Relaxed point defects in CuInSiS4 (I-4)

Each is one defect in a periodic cell, named by the atoms that it adds and removes. Nearby atoms may have rearranged, and its site needn't be the most stable one. Unless it was free, the lattice is the bulk crystal's, which may come from another functional.

In in place of one Si atom (Cu8In9S32Si7, charge -1), loosely relaxed in r2SCAN:
56
Lattice="-11.193 0 0 0 -11.193 0 -5.5965 -5.5965 9.7432" pbc="T T T"
In -8.412 -2.787 0.002
In -2.79 -2.806 0.002
S -9.75 -9.971 1.271
S -4.397 -9.741 1.304
S -6.8 -7.049 1.297
S -1.443 -6.815 1.275
S -10.005 -4.159 1.32
S -4.385 -4.17 1.346
S -6.812 -1.421 1.341
S -1.187 -1.436 1.31
In -11.19 -8.393 2.436
Si -5.603 -8.396 2.431
Si -11.196 -2.798 2.449
Si -5.602 -2.797 2.436
S -4.228 -12.779 3.534
S -6.98 -4.013 3.524
S -9.85 -12.786 3.582
S -12.774 -9.83 3.599
S -6.971 -9.589 3.554
S -4.239 -7.209 3.566
S -9.617 -6.957 3.614
S -12.548 -4 3.572
Cu -13.995 -13.983 4.884
In -11.283 -11.217 4.913
In -5.592 -11.178 4.867
Cu -2.835 -8.47 4.902
Cu -8.354 -8.331 4.91
In -11.115 -5.565 4.911
In -5.611 -5.606 4.867
Cu -8.388 -2.805 4.882
S -9.623 -9.807 6.147
S -12.765 -6.986 6.14
S -7.187 -12.542 6.205
S -4.006 -4.248 6.196
S -12.815 -12.611 6.308
S -4.065 -9.841 6.294
S -7.131 -6.945 6.3
S -9.572 -4.176 6.299
Si -8.425 -11.161 7.264
Si -13.965 -5.636 7.255
Si -14.034 -11.221 7.362
Si -8.363 -5.568 7.362
S -12.575 -15.613 8.314
S -9.826 -12.376 8.314
S -7.045 -9.927 8.325
S -15.348 -6.86 8.318
S -12.647 -9.986 8.422
S -9.753 -6.806 8.412
S -7.012 -15.562 8.483
S -15.39 -12.42 8.474
In -13.966 -14.072 9.697
In -8.429 -13.906 9.707
Cu -11.185 -11.191 9.731
Cu -5.675 -11.155 9.711
Cu -16.717 -5.63 9.708
Cu -11.199 -5.601 9.727

One interstitial Cu atom (Cu17In16S64Si16, charge +1), relaxed in r2SCAN:
113
Lattice="0 -11.193 -9.7432 -11.193 0 -9.7432 11.193 0 -9.7432" pbc="T T T"
S -1.366 -9.627 -25.716
Cu -2.789 -8.42 -24.376
S -1.579 -6.976 -23.054
S -3.996 -9.846 -23.032
S 1.596 -9.831 -23.04
Si 2.803 -11.189 -21.922
Si 2.779 -5.605 -21.911
S -1.399 -9.988 -20.866
S -4.178 -6.804 -20.89
S -1.41 -4.396 -20.885
S -7.015 -9.978 -20.834
S 4.166 -9.982 -20.809
S 1.406 -6.831 -20.836
In -2.821 -8.419 -19.601
Cu -5.597 -11.182 -19.477
In -8.389 -8.408 -19.487
In 2.799 -8.387 -19.483
In 8.397 -8.408 -19.469
Cu -0.001 -5.587 -19.523
Cu 5.582 -5.607 -19.456
Cu -0.003 -0.024 -19.471
S -4.359 -9.733 -18.157
S 1.138 -9.699 -18.166
S -6.791 -7.001 -18.161
S -1.284 -6.986 -18.195
S -4.314 -4.202 -18.203
S 1.196 -4.191 -18.157
S -9.966 -9.785 -18.142
S 6.806 -9.777 -18.136
S 4.368 -7.031 -18.119
S -1.24 -1.463 -18.145
Si -11.182 -8.408 -17.056
Si -5.557 -8.347 -17.082
Cu -2.801 -5.588 -17.051
Si -0.034 -2.845 -17.073
Si -0.045 -8.355 -17.024
Si 5.59 -8.409 -17.044
Si -5.548 -2.835 -17.023
S 4.211 -9.628 -15.964
S -9.808 -7.188 -15.974
S 6.967 -7.2 -15.956
S 4.214 -4.001 -15.961
S -1.394 -9.587 -15.942
S -6.899 -9.533 -15.94
S 1.342 -7.156 -15.95
S -4.187 -7.11 -15.906
S -1.404 -4.078 -15.895
S -6.935 -4.035 -15.948
S 1.314 -1.666 -15.929
S -4.195 -1.613 -15.935
In -5.585 -11.189 -14.624
In 0.014 -11.19 -14.624
Cu -8.393 -8.388 -14.627
Cu -2.787 -8.392 -14.579
Cu 2.789 -8.398 -14.64
In 5.591 -5.598 -14.645
Cu -8.375 -2.807 -14.618
Cu -2.804 -2.807 -14.559
Cu 2.802 -2.806 -14.597
In -0.004 -0.005 -14.622
In -5.622 -5.571 -14.505
In 0.028 -5.624 -14.5
S -4.031 -9.802 -13.262
S 1.585 -9.818 -13.275
S 4.001 -6.961 -13.3
S -9.599 -4.235 -13.289
S 7.18 -4.221 -13.309
S -7.177 -1.375 -13.268
S -1.56 -1.391 -13.257
S 4.013 -1.358 -13.287
S -7.192 -6.994 -13.239
S -1.597 -6.98 -13.216
S -4.008 -4.216 -13.208
S 1.593 -4.203 -13.226
Si -2.801 -11.175 -12.191
Si 2.798 -11.192 -12.181
Si 2.821 -5.596 -12.168
Si 8.399 -5.598 -12.241
Si -2.792 -0.021 -12.185
Si -2.8 -5.599 -12.117
S -1.428 -9.997 -11.065
S 1.447 -6.799 -11.066
S -7.04 -4.406 -11.061
S 4.197 -4.37 -11.097
S -9.772 -1.214 -11.089
S -4.162 -1.204 -11.061
S 1.44 -1.205 -11.065
S 7 -1.205 -11.125
S -4.179 -6.815 -11.046
S -1.419 -4.386 -11.047
In 8.425 -2.772 -9.861
Cu 5.61 -5.615 -9.786
Cu 0.015 -5.604 -9.724
In -8.398 -2.788 -9.745
In -2.796 -2.79 -9.719
In 2.806 -2.808 -9.743
Cu -0.004 0.001 -9.746
Cu 5.607 0 -9.749
S -1.205 -7.036 -8.398
S -4.396 -4.161 -8.396
S 1.228 -4.166 -8.392
S 4.462 -1.492 -8.424
S -6.826 -1.41 -8.396
S -1.202 -1.418 -8.39
Si -5.608 -2.786 -7.311
Si 0.016 -2.789 -7.303
S -1.362 -4.002 -6.221
S -4.225 -1.571 -6.231
S 1.396 -1.578 -6.214
In 0.012 -5.597 -4.901
Cu -2.799 -2.791 -4.901
In 5.589 -0.008 -4.877
S -1.602 -1.351 -3.557

One Cu vacancy (Cu15In16S64Si16, charge -1), relaxed in r2SCAN:
111
Lattice="0 -11.193 -9.7432 -11.193 0 -9.7432 11.193 0 -9.7432" pbc="T T T"
S -1.363 -9.571 -25.692
In 0.001 -5.592 -24.351
Cu -2.796 -8.389 -24.343
S -4.011 -9.823 -23.015
S 1.581 -9.83 -23.037
S -1.593 -6.952 -23.008
Si 2.79 -11.189 -21.929
Si 8.379 -11.168 -21.899
Si 2.795 -5.591 -21.913
S -7.002 -9.959 -20.843
S -1.426 -9.982 -20.827
S 4.16 -9.986 -20.819
S -4.177 -6.809 -20.824
S 1.418 -6.812 -20.829
S -1.441 -4.38 -20.808
Cu -5.604 -11.19 -19.488
In -8.418 -8.445 -19.453
In -2.805 -8.397 -19.488
In 2.796 -8.388 -19.487
Cu -5.598 -5.597 -19.48
Cu 0.002 -5.591 -19.483
In -2.776 -2.747 -19.453
S 6.813 -9.75 -18.163
S -10.049 -9.747 -18.18
S -6.81 -7.033 -18.151
S -1.209 -7.035 -18.15
S -4.388 -4.157 -18.154
S -1.147 -1.443 -18.18
S -4.382 -9.769 -18.14
S 1.21 -9.763 -18.144
S 4.382 -7.019 -18.143
S 1.232 -4.19 -18.127
Si -5.601 -8.395 -17.053
Si 5.608 -8.393 -17.062
Si -0.027 -2.816 -17.07
Si -0.004 -8.401 -17.04
S -6.973 -9.613 -15.965
S 4.237 -9.602 -15.962
S 1.371 -7.185 -15.955
S -4.221 -1.579 -15.967
S 1.362 -1.621 -15.951
S -1.365 -9.61 -15.931
S -9.814 -7.151 -15.946
S -4.228 -7.19 -15.947
S 6.971 -7.184 -15.95
S -6.966 -4.003 -15.946
S -1.38 -4.04 -15.946
S 4.223 -4.008 -15.948
In 0 0 -14.672
In -5.598 -11.192 -14.62
Cu -8.395 -8.394 -14.632
Cu -2.8 -8.396 -14.596
Cu 2.804 -8.398 -14.629
In -5.597 -5.596 -14.614
In -0.001 -5.599 -14.61
In 5.596 -5.596 -14.618
Cu -8.395 -2.799 -14.596
Cu -2.8 -2.8 -14.632
Cu 2.794 -2.805 -14.601
S -4.041 -9.816 -13.276
S 1.617 -9.829 -13.276
S -7.192 -6.961 -13.277
S -1.58 -6.97 -13.259
S 4.008 -6.965 -13.28
S -9.617 -4.218 -13.255
S -4.005 -4.229 -13.275
S 1.588 -4.238 -13.263
S 7.181 -4.225 -13.278
S -7.156 -1.375 -13.279
S -1.586 -1.361 -13.296
S 4.006 -1.367 -13.274
Si -2.796 -5.599 -12.171
Si 2.799 -5.607 -12.165
Si 8.39 -5.584 -12.164
Si -8.38 -0.023 -12.157
Si -2.793 -0.002 -12.186
S -4.158 -6.807 -11.069
S 1.439 -6.813 -11.064
S -7.035 -4.385 -11.07
S -1.418 -4.379 -11.088
S 4.175 -4.383 -11.083
S -4.161 -1.205 -11.074
S 1.425 -1.211 -11.083
S 7.001 -1.233 -11.099
S -1.436 -10.052 -11.046
S -9.756 -1.14 -11.045
In -2.743 -8.42 -9.778
In -8.45 -2.772 -9.778
Cu -5.596 -5.597 -9.747
Cu -0.004 -5.603 -9.741
In -2.796 -2.804 -9.744
In 2.805 -2.795 -9.746
Cu 0 -0.001 -9.743
Cu 5.602 -0.004 -9.747
S -1.236 -7.001 -8.382
S -4.385 -4.17 -8.401
S 1.205 -4.155 -8.41
S -6.817 -1.439 -8.417
S -1.214 -1.426 -8.399
S 4.378 -1.42 -8.396
Si 0.024 -8.374 -7.325
Si -5.61 -2.798 -7.319
Si 0.002 -2.79 -7.297
Si 5.597 -2.795 -7.31
S -1.371 -4.007 -6.209
S -4.237 -1.59 -6.22
S 1.365 -1.582 -6.189
Cu -2.806 -2.796 -4.886
In 5.598 0 -4.877
In 0 0.001 -4.816
S -1.621 -1.361 -3.535
